Relaxed structures from a DFT study of gaseous Hf(NH2)3; name: triamidohafnium

They can include metastable forms and fragments. An ion may have rearranged or come apart. Learned potentials proposed many of the starting structures.

The neutral form of Hf(NH2)3 (6 H, 1 Hf and 3 N atoms, doublet), relaxed in ωB97X-D3(BJ):
10
pbc="F F F"
Hf 0.001 0 0.001
N -0.741 -1.186 1.491
H -0.454 -2.133 1.699
H -1.463 -0.93 2.153
N 1.473 -0.705 -1.23
H 1.904 -1.619 -1.18
H 1.9 -0.203 -1.998
N -0.731 1.891 -0.261
H -0.43 2.554 -0.963
H -1.459 2.33 0.288

The cation of Hf(NH2)3 (6 H, 1 Hf and 3 N atoms, charge +1, singlet), relaxed in ωB97X-D3(BJ):
10
pbc="F F F"
Hf -0.04 0.439 -0.153
N -1.942 -0.091 0.072
H -2.49 -0.008 0.923
H -2.512 -0.574 -0.616
N 0.997 0.689 1.523
H 0.611 0.797 2.456
H 2.008 0.648 1.611
N 0.929 -0.434 -1.652
H 0.505 -0.91 -2.442
H 1.935 -0.557 -1.722

The anion of Hf(NH2)3 (6 H, 1 Hf and 3 N atoms, charge -1, singlet), relaxed in ωB97X-D3(BJ):
10
pbc="F F F"
Hf 0.055 -0.203 0.124
N 2.049 0.357 0.149
H 2.677 0.712 -0.557
H 2.591 -0.012 0.931
N -0.911 -1.345 -1.307
H -0.896 -1.349 -2.317
H -1.268 -2.24 -0.971
N -1.196 1.119 1.118
H -0.894 1.86 1.736
H -2.206 1.101 1.094
